Relaxed structures: P42/mnm RuO2(100) on P42/mnm ZnF2(110)

3 cells of RuO2(100) on 2 of ZnF2(110), with [001] along [001]; the film is strained by +0.7% and −1.2% in the plane and +0.0% along its normal. The learned potential PET-MAD placed the film on the substrate, for up to three pairs of terminations. DFT then relaxed up to 6 Å on each side of the interface, with the rest of the substrate held and the rest of the film rigid, and the same atoms of each slab alone.

The interface (48 F, 36 O, 18 Ru and 24 Zn atoms), relaxed in r2SCAN+rVV10:
126
Lattice="3.132 0 0 0 13.2454 0 0 0 46.08" pbc="T T F"
F 0.002 -0.001 6.591
F 0.002 6.622 6.591
Zn 1.568 0.003 7.728
F 1.57 2.089 7.747
Zn 1.568 6.626 7.728
F 1.57 8.712 7.747
F 1.568 4.542 7.759
F 1.568 11.164 7.759
Zn 0.004 3.315 7.962
Zn 0.004 9.938 7.962
F 3.132 0.009 9.163
F 3.132 6.632 9.163
F 0.001 3.308 9.927
F 0.001 9.93 9.927
Zn 0.001 0 11.16
F 1.568 1.308 11.207
Zn 1.567 3.31 11.241
F 1.568 5.313 11.204
Zn 0.001 6.622 11.16
F 1.568 7.931 11.207
Zn 1.567 9.933 11.241
F 1.568 11.936 11.204
F 0 3.311 12.506
F 0 9.934 12.506
F 0 0 13.206
F 0 6.623 13.206
Zn 1.566 0 14.512
F 1.566 2.005 14.512
Zn 0 3.311 14.512
F 1.566 4.617 14.512
Zn 1.566 6.623 14.512
F 1.566 8.628 14.512
Zn 0 9.934 14.512
F 1.566 11.24 14.512
F 0 0 15.818
F 0 6.623 15.818
F 0 3.311 16.517
F 0 9.934 16.517
Zn 0 0 17.823
F 1.566 1.306 17.823
Zn 1.566 3.311 17.823
F 1.566 5.317 17.823
Zn 0 6.623 17.823
F 1.566 7.929 17.823
Zn 1.566 9.934 17.823
F 1.566 11.94 17.823
F 0 3.311 19.129
F 0 9.934 19.129
F 0 0 19.829
F 0 6.623 19.829
Zn 0.018 3.325 21.137
F 1.584 4.604 21.08
Zn 1.556 6.635 21.082
F 1.564 11.243 21.143
Zn 1.564 -0.001 21.161
F 1.584 1.988 21.153
F 1.562 8.696 21.169
Zn 3.13 9.96 21.18
F 3.115 6.696 22.282
F 3.127 13.039 22.516
F 0.092 3.452 23.144
F 0.016 10.241 23.319
F 1.546 1.416 23.911
F 1.506 5.486 24.027
F 1.528 8.112 23.988
Zn 3.037 6.783 24.245
Zn 3.118 0.389 24.447
Zn 1.772 3.544 24.446
Zn 1.613 10.023 24.57
F 0.787 11.763 25.307
F 0.414 2.75 25.686
F 0.499 6.982 26.067
O 2.346 0.389 26.262
O 2.101 4.664 26.338
O 2.136 9.324 26.326
Ru 0.746 12.895 27.203
Ru 0.535 4.075 27.299
Ru 0.578 8.556 27.29
O 2.287 11.988 28.015
O 2.128 3.156 28.138
O 2.143 7.697 28.151
O 0.65 0.923 28.593
O 0.597 5.43 28.599
O 0.645 9.865 28.61
Ru 2.195 1.787 29.468
Ru 2.166 6.275 29.466
Ru 2.221 10.7 29.474
O 0.65 11.55 30.346
O 0.628 2.651 30.356
O 0.605 7.11 30.36
O 2.201 0.466 30.848
O 2.188 4.89 30.816
O 2.193 9.333 30.838
Ru 0.628 4.056 31.707
Ru 0.625 8.484 31.713
Ru 0.633 12.891 31.731
O 2.195 3.242 32.624
O 2.195 7.657 32.624
O 2.195 12.072 32.624
O 0.628 1.04 33.026
O 0.628 5.455 33.026
O 0.628 9.87 33.026
Ru 2.194 1.832 33.945
Ru 2.194 6.247 33.945
Ru 2.194 10.662 33.945
O 0.629 2.662 34.825
O 0.629 7.077 34.825
O 0.629 11.492 34.825
O 2.196 0.456 35.308
O 2.196 4.871 35.308
O 2.196 9.286 35.308
Ru 0.63 4.026 36.193
Ru 0.63 8.441 36.193
Ru 0.63 12.856 36.193
O 2.196 3.182 37.072
O 2.196 7.597 37.072
O 2.196 12.013 37.072
O 0.629 0.944 37.592
O 0.629 5.359 37.592
O 0.629 9.774 37.592
Ru 2.194 1.901 38.447
Ru 2.194 6.316 38.447
Ru 2.194 10.732 38.447
O 0.626 2.467 39.367
O 0.626 6.882 39.367
O 0.626 11.297 39.367

The strained slab of P42/mnm RuO2(100) alone (36 O and 18 Ru atoms), relaxed in r2SCAN+rVV10:
54
Lattice="3.132 0 0 0 13.2454 0 0 0 26.88" pbc="T T F"
O 2.229 0.393 6.889
O 2.229 4.808 6.889
O 2.229 9.223 6.889
Ru 0.663 4.277 7.825
Ru 0.663 8.693 7.825
Ru 0.663 13.108 7.825
O 2.229 3.313 8.685
O 2.229 7.729 8.685
O 2.229 12.144 8.685
O 0.663 1.142 9.215
O 0.663 5.557 9.215
O 0.663 9.972 9.215
Ru 2.229 1.992 10.08
Ru 2.229 6.407 10.08
Ru 2.229 10.822 10.08
O 0.663 2.85 10.958
O 0.663 7.265 10.958
O 0.663 11.68 10.958
O 2.229 0.642 11.445
O 2.229 5.058 11.446
O 2.229 9.473 11.445
Ru 0.663 4.223 12.33
Ru 0.663 8.638 12.33
Ru 0.663 13.053 12.33
O 2.229 3.4 13.235
O 2.229 7.815 13.235
O 2.229 12.23 13.235
O 0.663 1.198 13.638
O 0.663 5.613 13.638
O 0.663 10.028 13.638
Ru 2.228 1.99 14.556
Ru 2.228 6.405 14.556
Ru 2.228 10.82 14.556
O 0.663 2.82 15.437
O 0.663 7.235 15.437
O 0.663 11.65 15.437
O 2.23 0.614 15.919
O 2.23 5.029 15.919
O 2.23 9.444 15.919
Ru 0.664 4.184 16.804
Ru 0.664 8.599 16.804
Ru 0.664 13.014 16.804
O 2.23 3.341 17.684
O 2.23 7.756 17.684
O 2.23 12.171 17.684
O 0.663 1.103 18.203
O 0.663 5.518 18.203
O 0.663 9.933 18.203
Ru 2.228 2.06 19.058
Ru 2.228 6.475 19.058
Ru 2.228 10.89 19.058
O 0.66 2.625 19.978
O 0.66 7.04 19.978
O 0.66 11.455 19.978
